Relaxed point defects in MgZn4S5 (P3m1)

Each is one defect in a periodic cell, named by the atoms that it adds and removes. Nearby atoms may have rearranged, and its site needn't be the most stable one. Unless it was free, the lattice is the bulk crystal's, which may come from another functional.

Mg in place of one S atom (Mg19S89Zn72, charge -2), relaxed in r2SCAN:
180
Lattice="11.5333 0 0 5.7666 9.9881 0 0 0 31.5492" pbc="T T T"
Mg 5.787 3.324 0.011
Mg 11.526 6.634 0
Mg 9.684 3.247 0.108
Mg 7.677 6.706 0.095
S 15.308 8.822 0.542
S 11.601 2.056 0.847
S 9.606 5.517 0.818
S 13.415 5.466 0.837
S 7.618 8.969 0.817
S 3.867 2.207 0.868
S 7.689 2.193 0.865
S 5.756 5.535 0.86
S 11.478 8.854 0.852
Mg 1.222 0.601 2.706
Zn 15.752 9.081 2.826
Zn 7.687 2.188 3.25
Zn 13.392 5.383 3.217
Zn 9.551 5.509 3.2
Zn 5.741 5.558 3.249
Zn 11.427 8.884 3.23
Zn 3.91 2.241 3.288
S 3.669 0.014 3.924
S 1.863 3.123 3.931
S 7.668 6.615 3.949
S 15.291 6.642 3.872
S 13.484 9.917 3.89
S 5.785 3.331 4.007
S 9.56 3.325 3.973
S 11.508 6.63 3.951
Zn 10.54 1.05 4.414
Zn 6.001 8.493 4.476
Mg 7.804 0.036 6.342
Mg 3.958 6.794 6.317
Mg 3.848 0.041 6.372
Mg 1.945 3.333 6.373
Mg 9.676 3.308 6.397
Mg 11.548 6.67 6.405
Mg 7.638 6.797 6.368
Mg 5.82 3.378 6.455
Mg 11.515 0.016 6.669
S 13.539 5.595 7.25
S 7.731 2.235 7.344
S 3.885 2.257 7.328
S 9.586 5.587 7.289
S 11.583 8.932 7.258
S 5.788 5.595 7.357
S 11.604 2.321 7.498
S 7.789 8.948 7.49
S 15.32 8.878 7.51
Zn 3.881 2.24 9.634
Zn 7.724 2.241 9.646
Zn 9.628 5.576 9.588
Zn 13.497 5.568 9.562
Zn 11.566 8.905 9.572
Zn 5.789 5.58 9.653
Zn 11.57 2.282 9.762
Zn 7.736 8.904 9.752
Zn 15.351 8.892 9.767
S 11.569 6.683 10.391
S 3.913 0.037 10.473
S 7.672 0.044 10.488
S 11.548 0.031 10.495
S 1.992 3.381 10.474
S 5.803 3.357 10.451
S 9.618 3.381 10.478
S 3.862 6.659 10.481
S 7.72 6.668 10.476
Zn 11.554 6.694 12.71
Zn 0.023 0.04 12.789
Zn 3.897 0.04 12.775
Zn 7.691 0.04 12.786
Zn 1.97 3.378 12.776
Zn 5.789 3.366 12.76
Zn 9.625 3.374 12.781
Zn 7.713 6.69 12.776
Zn 15.388 6.68 12.78
S 3.875 2.25 13.571
S 7.703 2.254 13.569
S 11.561 2.265 13.557
S 5.784 5.579 13.564
S 9.64 5.589 13.56
S 13.456 5.588 13.565
S 7.721 8.915 13.557
S 11.556 8.887 13.569
S 15.389 8.907 13.562
Zn 3.861 2.235 15.882
Zn 7.7 2.235 15.879
Zn 11.55 2.234 15.869
Zn 5.78 5.561 15.876
Zn 9.629 5.564 15.873
Zn 13.458 5.564 15.877
Zn 7.707 8.894 15.869
Zn 11.545 8.885 15.88
Zn 15.389 8.891 15.874
S 0.016 0.015 16.653
S 3.861 0.017 16.661
S 7.702 0.016 16.657
S 1.938 3.346 16.659
S 5.783 3.347 16.664
S 9.629 3.345 16.654
S 3.857 6.672 16.656
S 7.706 6.676 16.653
S 11.545 6.674 16.667
Zn 3.856 0.021 18.987
Zn 7.701 0.021 18.984
Zn 11.544 0.024 18.98
Zn 5.779 3.352 18.989
Zn 9.622 3.353 18.98
Zn 13.466 3.352 18.986
Zn 7.7 6.683 18.979
Zn 11.545 6.681 18.991
Zn 15.387 6.682 18.983
S 3.853 2.238 19.755
S 7.699 2.236 19.755
S 11.54 2.239 19.755
S 5.775 5.569 19.754
S 9.618 5.568 19.754
S 13.464 5.567 19.758
S 7.696 8.896 19.755
S 11.543 8.896 19.758
S 15.387 8.897 19.756
Zn 3.845 2.215 22.094
Zn 7.687 2.216 22.094
Zn 11.53 2.211 22.096
Zn 5.767 5.543 22.094
Zn 9.608 5.543 22.092
Zn 13.453 5.543 22.097
Zn 7.685 8.871 22.096
Zn 11.531 8.871 22.097
Zn 15.375 8.871 22.097
S 7.688 0 22.848
S 1.924 3.325 22.846
S 9.612 9.986 22.846
S 5.769 3.327 22.852
S 9.612 3.329 22.85
S 3.848 6.652 22.85
S 7.692 6.653 22.853
S 11.531 6.653 22.853
S 5.766 9.983 22.853
Zn 3.853 -0.001 25.194
Zn 7.693 0.007 25.198
Zn 1.931 3.328 25.194
Zn 5.778 3.329 25.201
Zn 9.615 3.345 25.198
Zn 3.857 6.65 25.199
Zn 7.711 6.647 25.202
Zn 11.532 6.65 25.203
Zn 5.774 9.985 25.209
S 3.851 2.215 25.942
S 11.532 2.226 25.929
S 5.781 5.542 25.949
S 13.457 5.541 25.937
S 7.702 8.865 25.935
S 11.535 8.87 25.933
S 15.37 8.867 25.926
S 7.698 2.224 25.95
S 9.616 5.543 25.985
Zn 3.847 2.188 28.299
Zn 7.692 2.209 28.313
Zn 11.512 2.228 28.285
Zn 5.772 5.518 28.312
Zn 13.452 5.509 28.294
Zn 7.694 8.831 28.295
Zn 11.521 8.843 28.289
Zn 15.32 8.834 28.293
Zn 9.603 5.513 28.367
S 17.278 9.964 28.895
S 1.924 3.296 29.041
S 3.838 6.614 29.026
S 9.61 9.962 29.039
S 13.42 9.979 29.025
S 5.765 3.304 29.068
S 9.611 3.296 29.117
S 7.681 6.639 29.104
S 11.544 6.636 29.059
Mg 17.257 9.939 31.312
Mg 7.593 0.001 31.507
Mg 1.906 3.25 31.53
Mg 3.805 6.545 31.512
Mg 9.575 9.979 31.525

Mg in place of one S atom (Mg19S89Zn72, charge +1, atomic moments summing to 0.5 μB), relaxed in r2SCAN:
180
Lattice="11.5333 0 0 5.7666 9.9881 0 0 0 31.5492" pbc="T T T"
Mg 0.007 0.002 -0.001
Mg 3.852 0.004 0.015
Mg 7.695 0.005 0.014
Mg 1.931 3.335 -0.002
Mg 5.774 3.336 0.014
Mg 3.853 6.663 0.014
Mg 7.693 6.662 0.012
Mg 11.539 6.666 0.017
S 3.851 2.227 0.875
S 7.699 2.227 0.875
S 11.54 2.225 0.858
S 5.774 5.554 0.884
S 9.618 5.552 0.874
S 13.463 5.552 0.874
S 7.694 8.884 0.874
S 11.542 8.886 0.883
S 15.388 8.885 0.875
Zn 3.841 2.217 3.221
Zn 7.689 2.218 3.222
Zn 11.531 2.216 3.21
Zn 5.765 5.547 3.227
Zn 9.609 5.545 3.221
Zn 13.453 5.545 3.221
Zn 7.685 8.876 3.221
Zn 11.531 8.876 3.227
Zn 15.377 8.877 3.222
S 0.002 0.004 3.986
S 3.844 0.001 3.988
S 7.691 0.001 3.988
S 5.768 3.328 3.987
S 9.616 3.329 3.985
S 13.453 3.328 3.984
S 7.692 6.66 3.988
S 11.534 6.658 3.989
S 15.377 6.66 3.987
Mg 0.007 0.008 6.447
Mg 3.852 0.009 6.448
Mg 7.697 0.009 6.448
Mg 1.929 3.337 6.446
Mg 5.774 3.338 6.448
Mg 9.618 3.337 6.447
Mg 3.852 6.666 6.448
Mg 7.696 6.666 6.449
Mg 11.541 6.667 6.449
S 3.852 2.229 7.328
S 7.696 2.228 7.329
S 11.541 2.228 7.328
S 5.774 5.557 7.33
S 9.619 5.557 7.327
S 13.464 5.557 7.328
S 7.697 8.887 7.327
S 11.542 8.888 7.328
S 15.386 8.886 7.327
Zn 3.835 2.215 9.662
Zn 7.681 2.214 9.663
Zn 11.525 2.214 9.662
Zn 5.758 5.544 9.665
Zn 9.603 5.545 9.662
Zn 13.447 5.543 9.662
Zn 7.681 8.873 9.661
Zn 11.526 8.876 9.663
Zn 15.371 8.873 9.661
S 5.761 3.326 10.43
S 9.607 3.329 10.43
S 13.449 3.327 10.433
S 7.684 6.657 10.43
S 11.529 6.659 10.428
S 15.371 6.657 10.431
S 9.606 9.987 10.43
S 13.453 9.986 10.432
S 17.296 9.986 10.43
Zn 0.004 0.005 12.763
Zn 3.849 0.012 12.765
Zn 7.696 0.012 12.768
Zn 5.771 3.336 12.765
Zn 9.613 3.341 12.764
Zn 13.456 3.338 12.767
Zn 7.692 6.667 12.765
Zn 11.537 6.673 12.762
Zn 15.381 6.668 12.766
S 3.843 2.227 13.54
S 7.69 2.228 13.542
S 11.529 2.221 13.535
S 5.765 5.551 13.535
S 9.613 5.557 13.534
S 13.453 5.555 13.536
S 7.692 8.883 13.533
S 11.535 8.887 13.537
S 15.379 8.882 13.54
Zn 3.832 2.198 15.865
Zn 7.683 2.214 15.869
Zn 11.496 2.19 15.859
Zn 5.756 5.53 15.86
Zn 9.6 5.54 15.859
Zn 13.432 5.549 15.86
Zn 7.677 8.864 15.858
Zn 11.528 8.875 15.861
Zn 15.376 8.861 15.868
S 5.753 3.314 16.633
S 9.607 3.332 16.642
S 13.425 3.315 16.623
S 3.833 6.641 16.627
S 7.676 6.647 16.623
S 11.521 6.661 16.632
S 5.766 9.972 16.647
S 9.603 9.976 16.629
S 13.457 9.984 16.626
Zn 7.722 0.03 18.944
Zn 13.398 3.351 18.913
Zn 7.663 6.64 18.935
Zn 11.53 6.7 18.949
Zn 15.367 6.658 18.944
Zn 9.628 9.979 18.944
Zn 0.109 0.006 18.971
Zn 5.765 3.314 18.953
Zn 9.738 3.435 18.958
S 3.787 2.224 19.722
S 7.736 2.253 19.719
S 5.742 5.531 19.726
S 13.43 5.544 19.736
S 9.598 5.639 19.736
S 7.756 8.815 19.732
S 11.566 8.913 19.733
S 15.393 8.874 19.722
Mg 11.381 2.098 20.591
Zn 3.852 2.18 22.041
Zn 7.637 2.18 22.029
Zn 5.76 5.528 22.041
Zn 9.612 5.604 22.039
Zn 7.74 8.84 22.035
Zn 15.312 8.835 22.033
Zn 11.527 8.879 22.048
Zn 13.425 5.58 22.053
S 5.754 3.316 22.845
S 9.605 3.333 22.819
S 3.84 6.639 22.849
S 5.765 9.971 22.82
S 1.939 3.34 22.858
S 7.674 6.645 22.858
S 11.528 6.673 22.864
S 9.613 9.982 22.86
S 13.449 9.983 22.855
Zn 11.543 2.22 23.438
Zn 7.691 0.007 25.189
Zn 5.772 3.343 25.185
Zn 9.506 3.408 25.232
Zn 3.857 6.659 25.188
Zn 7.684 6.656 25.19
Zn 11.536 6.693 25.198
Zn 5.779 9.858 25.232
Zn 9.634 9.981 25.193
Zn 2.05 3.408 25.255
S 11.535 2.222 25.873
S 3.875 2.203 25.98
S 7.674 2.216 25.972
S 5.767 5.549 25.966
S 9.615 5.582 25.977
S 13.454 5.587 25.985
S 7.718 8.863 25.974
S 11.546 8.892 25.982
S 15.363 8.868 25.972
Zn 3.851 2.197 28.332
Zn 7.677 2.201 28.325
Zn 5.762 5.529 28.312
Zn 9.604 5.559 28.33
Zn 13.449 5.562 28.337
Zn 7.696 8.855 28.326
Zn 11.531 8.871 28.33
Zn 15.365 8.858 28.325
Zn 11.531 2.208 28.39
S 1.921 3.326 29.061
S 5.767 3.319 29.09
S 9.613 3.327 29.059
S 3.852 6.649 29.091
S 7.68 6.648 29.09
S 11.528 6.657 29.096
S 5.768 9.979 29.062
S 9.609 9.976 29.092
S 13.459 9.981 29.09
Mg 9.615 3.336 31.546

Mg in place of one S atom (Mg19S89Zn72, charge +3, atomic moments summing to 0.3 μB), relaxed in r2SCAN:
180
Lattice="11.5333 0 0 5.7666 9.9881 0 0 0 31.5492" pbc="T T T"
Mg 5.772 3.339 0.036
Mg 3.852 6.662 0.035
Mg 7.688 6.661 0.033
Mg 11.539 6.695 0.021
Mg 9.639 9.982 0.021
Mg 13.444 9.986 0.022
Mg 2.045 3.405 0.076
Mg 9.498 3.412 0.065
Mg 5.777 9.85 0.062
S 11.537 2.223 0.653
S 3.871 2.203 0.893
S 7.678 2.209 0.891
S 5.771 5.555 0.886
S 9.626 5.59 0.89
S 13.45 5.588 0.893
S 7.727 8.875 0.89
S 11.543 8.89 0.903
S 15.358 8.878 0.889
Zn 5.759 5.546 3.247
Zn 3.861 2.193 3.263
Zn 7.663 2.201 3.263
Zn 9.614 5.583 3.263
Zn 13.439 5.579 3.264
Zn 7.716 8.864 3.263
Zn 11.532 8.881 3.261
Zn 15.346 8.868 3.262
Zn 11.528 2.217 3.646
S 7.687 0.002 4.006
S 1.942 3.344 3.982
S 5.763 3.332 3.996
S 9.588 3.35 3.982
S 3.843 6.658 3.996
S 7.682 6.656 3.997
S 11.531 6.669 4.009
S 5.769 9.96 3.984
S 9.614 9.984 4.008
Mg 3.851 0.004 6.495
Mg 7.689 0.005 6.494
Mg 1.945 3.348 6.497
Mg 5.769 3.338 6.486
Mg 9.592 3.349 6.497
Mg 3.849 6.663 6.486
Mg 7.687 6.662 6.487
Mg 11.535 6.67 6.496
Mg 5.77 9.969 6.498
S 3.853 2.224 7.336
S 7.686 2.225 7.336
S 11.536 2.227 7.286
S 5.769 5.555 7.337
S 9.613 5.563 7.336
S 13.459 5.562 7.336
S 7.698 8.88 7.334
S 11.538 8.887 7.341
S 15.376 8.881 7.335
Zn 3.836 2.213 9.687
Zn 7.679 2.216 9.688
Zn 11.523 2.216 9.663
Zn 5.756 5.545 9.687
Zn 9.6 5.549 9.688
Zn 13.445 5.547 9.688
Zn 7.68 8.871 9.686
Zn 11.524 8.875 9.689
Zn 15.368 8.874 9.687
S 11.528 0.004 10.422
S 5.759 3.328 10.429
S 9.609 3.328 10.421
S 13.445 3.326 10.421
S 7.682 6.657 10.432
S 11.526 6.658 10.432
S 15.37 6.658 10.431
S 9.603 9.985 10.432
S 13.45 9.987 10.431
Zn 3.847 0.01 12.773
Zn 7.693 0.01 12.772
Zn 11.536 0.013 12.765
Zn 5.77 3.338 12.769
Zn 9.615 3.337 12.766
Zn 13.458 3.338 12.765
Zn 7.692 6.667 12.772
Zn 11.537 6.667 12.772
Zn 15.381 6.667 12.771
S 3.844 2.227 13.531
S 7.69 2.226 13.532
S 11.533 2.227 13.528
S 5.766 5.553 13.531
S 9.611 5.552 13.531
S 13.456 5.552 13.531
S 7.687 8.884 13.528
S 11.534 8.883 13.529
S 15.379 8.884 13.53
Zn 11.523 2.206 15.85
Zn 3.832 2.209 15.853
Zn 7.681 2.209 15.855
Zn 5.758 5.536 15.851
Zn 9.602 5.534 15.852
Zn 13.447 5.534 15.853
Zn 7.677 8.868 15.851
Zn 11.524 8.867 15.851
Zn 15.37 8.866 15.852
S 5.759 3.322 16.623
S 9.608 3.319 16.628
S 13.445 3.319 16.629
S 3.839 6.65 16.623
S 7.682 6.651 16.621
S 11.528 6.651 16.62
S 9.604 9.98 16.622
S 13.45 9.979 16.622
S 17.293 9.982 16.631
Zn 0.004 0.005 18.934
Zn 3.853 0.007 18.926
Zn 7.692 0.007 18.926
Zn 1.927 3.338 18.933
Zn 5.768 3.342 18.927
Zn 9.614 3.337 18.932
Zn 3.852 6.659 18.927
Zn 7.688 6.662 18.925
Zn 11.538 6.671 18.925
S 3.845 2.223 19.719
S 7.686 2.225 19.716
S 11.533 2.223 19.737
S 5.768 5.552 19.728
S 9.611 5.555 19.713
S 13.454 5.554 19.72
S 7.692 8.879 19.711
S 11.535 8.883 19.72
S 15.376 8.877 19.713
Zn 3.847 2.188 22.009
Zn 7.653 2.196 22.004
Zn 11.528 2.208 22.027
Zn 5.755 5.532 22.023
Zn 9.592 5.568 22.001
Zn 13.434 5.564 22.011
Zn 7.696 8.848 21.997
Zn 15.34 8.849 22.002
Zn 11.525 8.87 22.016
S 5.754 3.317 22.844
S 9.6 3.328 22.807
S 13.451 3.326 22.829
S 15.368 6.647 22.842
S 7.676 6.651 22.843
S 11.518 6.655 22.828
S 5.758 9.97 22.807
S 9.6 9.972 22.826
S 13.451 9.982 22.83
Zn 2.234 3.515 25.041
Zn 9.253 3.546 25.004
Zn 5.769 9.548 24.999
Zn 5.764 3.347 25.145
Zn 3.852 6.652 25.143
Zn 7.684 6.656 25.141
Zn 11.535 6.697 25.115
Zn 9.642 9.974 25.114
Zn 13.438 9.983 25.118
S 3.851 2.197 25.977
S 7.68 2.207 25.974
S 5.767 5.553 25.96
S 9.625 5.574 25.976
S 13.437 5.571 25.979
S 7.716 8.878 25.976
S 11.538 8.884 25.961
S 15.356 8.877 25.975
Mg 11.571 2.26 27.318
Zn 3.901 2.176 28.314
Zn 7.633 2.18 28.311
Zn 5.761 5.539 28.284
Zn 9.612 5.626 28.312
Zn 13.449 5.626 28.316
Zn 7.754 8.844 28.311
Zn 15.313 8.847 28.311
Zn 11.534 8.879 28.285
S 11.54 0.072 28.964
S 9.678 3.304 28.968
S 13.408 3.307 28.987
S 5.769 3.338 29.104
S 3.859 6.655 29.103
S 7.674 6.653 29.101
S 11.533 6.677 29.098
S 9.625 9.981 29.097
S 13.449 9.986 29.097
Zn 11.533 2.215 29.942

Mg in place of one S atom (Mg19S89Zn72, charge -1, atomic moments summing to 0.5 μB), relaxed in r2SCAN:
180
Lattice="11.5333 0 0 5.7666 9.9881 0 0 0 31.5492" pbc="T T T"
Mg 5.733 3.289 0.036
Mg 9.65 3.247 0.072
Mg 7.659 6.701 0.113
S 15.314 8.832 0.742
S 9.595 5.504 0.843
S 13.417 5.493 0.833
S 11.59 2.102 0.901
S 3.793 2.163 0.945
S 7.666 2.184 0.892
S 5.736 5.516 0.88
S 11.479 8.846 0.855
S 7.61 8.963 0.931
Mg 1.729 0.89 2.577
Zn 15.514 8.965 3.114
Zn 7.696 2.176 3.25
Zn 13.406 5.42 3.186
Zn 9.602 5.498 3.193
Zn 5.744 5.579 3.241
Zn 11.446 8.853 3.21
Zn 4.036 2.306 3.398
Zn 10.856 1.298 3.695
S 1.963 3.204 3.941
S 15.279 6.606 3.917
S 3.775 0.054 3.953
S 9.585 3.296 4.006
S 7.702 6.589 3.965
S 11.519 6.617 3.964
S 13.428 9.928 3.957
S 5.873 3.386 4.061
Zn 6.187 8.497 4.309
Mg 3.848 0.033 6.405
Mg 7.705 0.022 6.409
Mg 1.936 3.339 6.386
Mg 9.607 3.36 6.443
Mg 11.538 6.662 6.419
Mg 7.656 6.762 6.392
Mg 15.429 6.752 6.359
Mg 5.873 9.964 6.431
Mg 5.798 3.386 6.51
S 11.55 2.239 7.326
S 3.862 2.251 7.337
S 9.588 5.595 7.317
S 13.502 5.582 7.285
S 11.549 8.898 7.303
S 15.395 8.945 7.345
S 7.704 2.228 7.366
S 5.772 5.615 7.359
S 7.788 8.916 7.471
Zn 11.56 2.236 9.637
Zn 9.61 5.567 9.629
Zn 13.476 5.568 9.609
Zn 11.552 8.896 9.625
Zn 15.4 8.904 9.65
Zn 3.86 2.237 9.657
Zn 7.704 2.23 9.682
Zn 5.773 5.582 9.67
Zn 7.727 8.899 9.744
S 7.705 0.012 10.448
S 1.944 3.359 10.432
S 5.781 3.357 10.446
S 9.635 3.351 10.436
S 11.548 6.675 10.409
S 15.382 6.687 10.442
S 3.895 0.033 10.469
S 11.549 0.031 10.465
S 7.705 6.667 10.471
Zn 11.546 6.686 12.738
Zn 3.881 0.039 12.782
Zn 7.699 0.028 12.769
Zn 11.547 0.035 12.78
Zn 5.778 3.362 12.769
Zn 9.624 3.362 12.76
Zn 13.468 3.365 12.756
Zn 7.703 6.685 12.783
Zn 15.384 6.69 12.763
S 7.699 2.247 13.546
S 11.545 2.253 13.546
S 9.629 5.576 13.549
S 13.46 5.577 13.545
S 7.711 8.91 13.547
S 15.387 8.903 13.546
S 3.853 2.254 13.552
S 5.771 5.577 13.55
S 11.552 8.891 13.553
Zn 3.85 2.231 15.876
Zn 7.697 2.227 15.871
Zn 11.542 2.228 15.87
Zn 5.771 5.558 15.873
Zn 9.623 5.557 15.873
Zn 13.462 5.557 15.871
Zn 7.698 8.889 15.87
Zn 11.545 8.884 15.876
Zn 15.387 8.887 15.87
S 0.011 0.011 16.649
S 3.857 0.011 16.647
S 7.702 0.011 16.649
S 1.93 3.341 16.649
S 5.778 3.34 16.646
S 9.623 3.339 16.646
S 3.853 6.672 16.648
S 7.699 6.67 16.643
S 11.545 6.668 16.65
Zn 0.011 0.019 18.981
Zn 3.857 0.018 18.981
Zn 7.699 0.017 18.982
Zn 1.933 3.349 18.983
Zn 5.778 3.348 18.979
Zn 9.621 3.348 18.979
Zn 7.7 6.677 18.976
Zn 11.545 6.675 18.982
Zn 15.386 6.677 18.98
S 3.852 2.234 19.754
S 7.696 2.234 19.754
S 11.54 2.235 19.753
S 5.774 5.563 19.751
S 9.618 5.563 19.753
S 13.462 5.563 19.757
S 7.698 8.892 19.752
S 11.541 8.89 19.756
S 15.385 8.892 19.752
Zn 3.839 2.211 22.094
Zn 7.682 2.213 22.094
Zn 11.527 2.21 22.094
Zn 5.762 5.541 22.092
Zn 9.604 5.539 22.091
Zn 13.449 5.542 22.097
Zn 7.681 8.869 22.093
Zn 11.528 8.869 22.096
Zn 15.372 8.869 22.094
S 1.919 3.324 22.854
S 5.764 3.326 22.858
S 9.607 3.324 22.858
S 3.844 6.651 22.858
S 7.687 6.651 22.858
S 11.526 6.651 22.858
S 5.763 9.982 22.858
S 9.607 9.982 22.853
S 13.453 9.985 22.856
Zn 3.848 0 25.196
Zn 7.688 0.011 25.199
Zn 1.925 3.333 25.196
Zn 5.773 3.338 25.201
Zn 9.608 3.342 25.201
Zn 7.697 6.649 25.201
Zn 3.855 6.651 25.201
Zn 11.523 6.652 25.203
Zn 5.767 9.987 25.204
S 11.528 2.223 25.946
S 15.367 8.87 25.946
S 3.846 2.217 25.951
S 7.687 2.225 25.972
S 5.774 5.545 25.983
S 9.604 5.544 25.993
S 13.452 5.547 25.951
S 7.691 8.867 25.95
S 11.531 8.873 25.95
Zn 3.841 2.191 28.292
Zn 7.676 2.203 28.325
Zn 11.506 2.212 28.291
Zn 5.766 5.524 28.341
Zn 13.446 5.514 28.297
Zn 7.681 8.839 28.296
Zn 11.517 8.846 28.295
Zn 15.332 8.84 28.294
Zn 9.58 5.517 28.357
S 17.275 9.963 28.989
S 1.917 3.296 29.053
S 5.747 3.3 29.107
S 9.602 3.296 29.122
S 3.829 6.627 29.06
S 11.527 6.632 29.065
S 7.674 6.653 29.143
S 9.601 9.965 29.061
S 13.425 9.97 29.059
Mg 17.235 9.938 31.422
Mg 13.422 3.287 31.51
Mg 11.509 6.627 31.533
Mg 15.342 6.6 31.529
Mg 9.561 9.94 31.516
Mg 13.391 9.963 31.526

Zn in place of one S atom (Mg18S89Zn73, charge +2), relaxed in r2SCAN:
180
Lattice="11.5333 0 0 5.7666 9.9881 0 0 0 31.5492" pbc="T T T"
Mg 0.004 0.004 0.015
Mg 3.849 0.003 0.02
Mg 7.691 0.003 0.02
Mg 1.926 3.332 0.013
Mg 5.77 3.333 0.019
Mg 9.613 3.333 0.014
Mg 3.848 6.661 0.02
Mg 7.691 6.661 0.022
Mg 11.536 6.664 0.021
S 3.849 2.224 0.883
S 7.693 2.224 0.884
S 11.537 2.225 0.878
S 5.771 5.552 0.887
S 9.616 5.552 0.883
S 13.459 5.552 0.882
S 7.693 8.882 0.882
S 11.538 8.883 0.888
S 15.382 8.883 0.882
Zn 3.837 2.213 3.223
Zn 7.684 2.214 3.223
Zn 11.528 2.213 3.219
Zn 5.761 5.543 3.226
Zn 9.605 5.542 3.222
Zn 13.45 5.542 3.222
Zn 7.683 8.873 3.222
Zn 11.527 8.871 3.227
Zn 15.373 8.873 3.222
S 5.763 3.325 3.991
S 9.611 3.326 3.992
S 13.451 3.326 3.993
S 7.688 6.657 3.993
S 11.531 6.654 3.992
S 15.375 6.656 3.992
S 5.765 9.986 3.993
S 9.608 9.985 3.993
S 13.454 9.985 3.992
Mg 0.005 0.006 6.439
Mg 3.85 0.006 6.439
Mg 7.695 0.006 6.438
Mg 1.927 3.335 6.438
Mg 5.773 3.333 6.438
Mg 9.617 3.334 6.437
Mg 3.848 6.664 6.438
Mg 7.696 6.663 6.439
Mg 11.539 6.662 6.438
S 3.851 2.226 7.329
S 7.697 2.226 7.331
S 11.539 2.226 7.331
S 5.773 5.554 7.324
S 9.618 5.553 7.331
S 13.461 5.554 7.331
S 7.695 8.884 7.328
S 11.541 8.884 7.325
S 15.384 8.884 7.33
Zn 3.836 2.211 9.641
Zn 7.684 2.21 9.642
Zn 11.527 2.21 9.642
Zn 5.76 5.54 9.634
Zn 9.605 5.535 9.642
Zn 13.451 5.535 9.642
Zn 7.68 8.87 9.641
Zn 11.526 8.868 9.635
Zn 15.375 8.87 9.642
S 1.918 3.321 10.436
S 5.763 3.326 10.422
S 9.611 3.321 10.434
S 3.843 6.652 10.422
S 7.685 6.652 10.421
S 11.532 6.652 10.417
S 5.765 9.985 10.436
S 9.607 9.982 10.421
S 13.453 9.981 10.419
Zn 0.009 0.013 12.745
Zn 3.859 0.011 12.729
Zn 7.696 0.014 12.728
Zn 1.933 3.344 12.745
Zn 9.621 3.343 12.745
Zn 5.775 3.354 12.731
Zn 3.861 6.662 12.731
Zn 7.694 6.666 12.729
Zn 11.541 6.68 12.726
S 3.853 2.228 13.529
S 7.692 2.231 13.531
S 9.618 5.56 13.53
S 13.458 5.562 13.53
S 7.697 8.883 13.524
S 11.542 8.889 13.534
S 15.381 8.882 13.526
S 11.539 2.229 13.562
S 5.775 5.559 13.55
Zn 3.856 2.186 15.827
Zn 7.658 2.196 15.828
Zn 9.601 5.573 15.825
Zn 13.441 5.574 15.827
Zn 7.702 8.852 15.82
Zn 11.528 8.869 15.839
Zn 15.347 8.853 15.822
Zn 11.531 2.216 15.858
Zn 5.76 5.535 15.857
S 1.929 3.334 16.635
S 9.604 3.332 16.632
S 11.524 6.656 16.641
S 5.764 9.977 16.63
S 9.605 9.974 16.64
S 13.456 9.983 16.638
S 5.758 3.317 16.656
S 7.684 6.656 16.656
S 15.373 6.653 16.655
Zn 9.241 3.55 18.844
Zn 5.767 9.539 18.835
Zn 2.282 3.539 18.854
Zn 11.536 6.696 18.942
Zn 9.642 9.973 18.94
Zn 13.434 9.978 18.938
Zn 5.771 3.348 18.972
Zn 3.857 6.657 18.971
Zn 7.688 6.661 18.97
S 3.864 2.197 19.782
S 7.674 2.199 19.785
Zn 11.546 2.247 19.781
S 5.77 5.554 19.766
S 9.625 5.582 19.785
S 13.444 5.58 19.784
S 7.72 8.876 19.783
S 11.537 8.882 19.767
S 15.349 8.877 19.786
Zn 3.856 2.189 22.149
Zn 5.757 5.536 22.117
Zn 9.599 5.577 22.145
Zn 13.438 5.576 22.149
Zn 7.704 8.851 22.143
Zn 11.526 8.874 22.117
Zn 7.659 2.196 22.152
Zn 15.344 8.854 22.152
Zn 11.527 2.213 22.656
S 1.946 3.346 22.879
S 5.759 3.326 22.879
S 9.579 3.348 22.877
S 3.845 6.647 22.881
S 7.673 6.649 22.883
S 11.522 6.665 22.879
S 5.764 9.948 22.876
S 9.609 9.974 22.878
S 13.447 9.981 22.881
Zn 3.857 0.004 25.251
Zn 7.692 0.01 25.254
Zn 5.771 3.345 25.252
Zn 1.956 3.356 25.293
Zn 9.601 3.362 25.291
Zn 3.856 6.664 25.254
Zn 7.688 6.664 25.255
Zn 11.538 6.681 25.251
Zn 5.784 9.964 25.291
S 3.856 2.219 25.985
S 7.689 2.228 25.979
S 11.54 2.224 25.951
S 5.769 5.554 25.989
S 9.615 5.571 25.983
S 13.456 5.568 25.982
S 7.706 8.876 25.985
S 11.538 8.889 25.985
S 15.378 8.881 25.977
Zn 7.685 2.212 28.349
Zn 11.527 2.213 28.345
Zn 13.446 5.548 28.35
Zn 15.372 8.871 28.347
Zn 3.841 2.208 28.353
Zn 5.76 5.542 28.353
Zn 9.604 5.548 28.351
Zn 7.686 8.866 28.352
Zn 11.529 8.872 28.35
S 5.766 3.324 29.091
S 9.613 3.328 29.084
S 13.45 3.326 29.082
S 7.686 6.654 29.096
S 11.528 6.656 29.095
S 15.373 6.657 29.093
S 5.765 9.987 29.084
S 9.608 9.981 29.094
S 13.455 9.985 29.092
